Relaxed structures from a DFT study of Ti substituting for Sc at the Σ5 (210)[001] symmetric tilt grain boundary in L12 Al3Sc

They can include metastable forms and reference structures, such as a clean host or a free molecule. Learned potentials proposed many of the starting structures, and made any amorphous part.

A bicrystal and its third vector (Al126Sc41Ti), relaxed in r2SCAN:
168
Lattice="12.2598 0 0 0 9.1379 -0.0094 0.0001 -0.0272 26.3701" pbc="T T T"
Al 2.043 1.534 0.209
Al 6.13 1.535 0.21
Al 10.216 1.534 0.209
Sc 0 8.478 0.868
Sc 4.088 8.476 0.869
Sc 8.171 8.476 0.869
Al 2.044 4.006 1.259
Al 6.13 4.007 1.263
Al 10.215 4.006 1.259
Al 0 2.271 1.919
Al 4.087 2.269 1.922
Al 8.172 2.269 1.922
Al 2.045 6.925 2.248
Al 10.215 6.925 2.248
Al 6.13 6.922 2.253
Al 2.043 0.462 2.855
Al 6.129 0.459 2.858
Al 10.216 0.462 2.855
Sc 0 5.027 2.96
Sc 4.087 5.024 2.965
Sc 8.172 5.024 2.965
Al 0 7.797 3.817
Al 4.087 7.793 3.826
Al 8.172 7.793 3.826
Al 2.043 3.202 3.874
Al 6.13 3.203 3.879
Al 10.217 3.202 3.874
Sc 0 1.389 4.736
Sc 4.087 1.388 4.735
Sc 8.172 1.388 4.735
Al 2.045 5.928 4.801
Al 6.13 5.925 4.81
Al 10.214 5.928 4.801
Al 2.044 8.693 5.635
Al 6.129 8.685 5.638
Al 10.215 8.693 5.635
Al 0 4.12 5.688
Al 4.089 4.118 5.701
Al 8.17 4.118 5.701
Al 2.042 2.289 6.589
Al 6.129 2.295 6.597
Al 10.217 2.289 6.589
Sc 0 6.862 6.574
Sc 4.081 6.861 6.599
Sc 8.178 6.861 6.599
Al 0 0.466 7.479
Al 4.079 0.465 7.481
Al 8.18 0.465 7.481
Al 2.041 5.036 7.544
Al 10.218 5.036 7.544
Al 6.129 5.03 7.558
Sc 0 3.213 8.435
Al 2.021 7.803 8.373
Al 6.129 7.786 8.378
Al 10.238 7.803 8.373
Sc 4.074 3.189 8.458
Sc 8.185 3.189 8.458
Al 2.019 1.366 9.299
Al 6.129 1.374 9.308
Al 10.24 1.366 9.299
Al 0 5.965 9.348
Al 4.06 5.923 9.371
Al 8.198 5.923 9.371
Ti 0 8.721 10.081
Sc 4.086 8.682 10.203
Sc 8.173 8.682 10.203
Al 2.028 4.131 10.326
Al 6.129 4.101 10.335
Al 10.231 4.131 10.326
Al 6.129 6.775 10.93
Al 1.979 6.86 10.942
Al 10.28 6.86 10.942
Al 0 2.246 11.213
Al 4.061 2.272 11.262
Al 8.198 2.272 11.262
Al 1.964 0.456 11.87
Al 6.129 0.546 11.918
Al 10.295 0.456 11.87
Sc 0 5.217 12.321
Sc 4.052 5.221 12.303
Sc 8.207 5.221 12.303
Al 2.023 2.969 12.95
Al 10.236 2.969 12.95
Al 6.13 3.015 12.967
Al 2.061 7.552 13.443
Al 6.13 7.583 13.395
Al 10.198 7.552 13.443
Sc 4.055 0.63 14.025
Sc 8.204 0.63 14.025
Sc 0 0.605 14.055
Al 6.13 5.111 14.43
Al 2.039 5.066 14.451
Al 10.22 5.066 14.451
Al 0 6.817 15.115
Al 4.086 6.829 15.113
Al 8.173 6.829 15.113
Al 2.038 2.181 15.426
Al 6.13 2.163 15.419
Al 10.221 2.181 15.426
Al 6.13 8.636 16.033
Sc 4.094 4.07 16.146
Sc 8.165 4.07 16.146
Al 2.045 8.639 16.05
Al 10.214 8.639 16.05
Sc 0 4.071 16.16
Al 0 1.303 17.01
Al 4.084 1.3 17
Al 8.175 1.3 17
Al 2.046 5.896 17.062
Al 6.13 5.896 17.061
Al 10.213 5.896 17.062
Sc 0 7.709 17.924
Sc 4.088 7.708 17.926
Sc 8.171 7.708 17.926
Al 2.046 3.167 17.99
Al 6.13 3.164 17.983
Al 10.214 3.167 17.99
Al 2.043 0.409 18.825
Al 6.13 0.407 18.82
Al 10.216 0.409 18.825
Al 0 4.979 18.884
Al 4.088 4.978 18.88
Al 8.171 4.978 18.88
Sc 0 2.237 19.776
Sc 4.088 2.234 19.775
Sc 8.172 2.234 19.775
Al 2.044 6.804 19.778
Al 6.13 6.804 19.778
Al 10.216 6.804 19.778
Al 2.044 4.064 20.731
Al 6.13 4.064 20.728
Al 10.215 4.064 20.731
Al 0 8.632 20.674
Al 4.087 8.631 20.674
Al 8.172 8.631 20.674
Al 2.043 1.303 21.564
Al 6.13 1.303 21.563
Al 10.216 1.303 21.564
Sc 0 5.902 21.633
Sc 4.087 5.901 21.633
Sc 8.172 5.901 21.633
Al 0 3.171 22.544
Al 4.087 3.17 22.544
Al 8.173 3.17 22.544
Al 2.043 7.716 22.493
Al 6.13 7.715 22.493
Al 10.216 7.716 22.493
Sc 0 0.402 23.408
Sc 4.086 0.402 23.405
Sc 8.173 0.402 23.405
Al 2.044 4.974 23.511
Al 6.13 4.974 23.512
Al 10.215 4.974 23.511
Al 2.044 2.3 24.117
Al 6.13 2.299 24.118
Al 10.216 2.3 24.117
Al 0 6.784 24.448
Al 4.087 6.784 24.447
Al 8.172 6.784 24.447
Al 2.044 8.521 25.109
Al 6.13 8.522 25.109
Al 10.215 8.521 25.109
Sc 0 3.853 25.499
Sc 4.087 3.851 25.501
Sc 8.172 3.851 25.501
Al 2.044 6.049 26.158
Al 6.13 6.05 26.16
Al 10.215 6.049 26.158
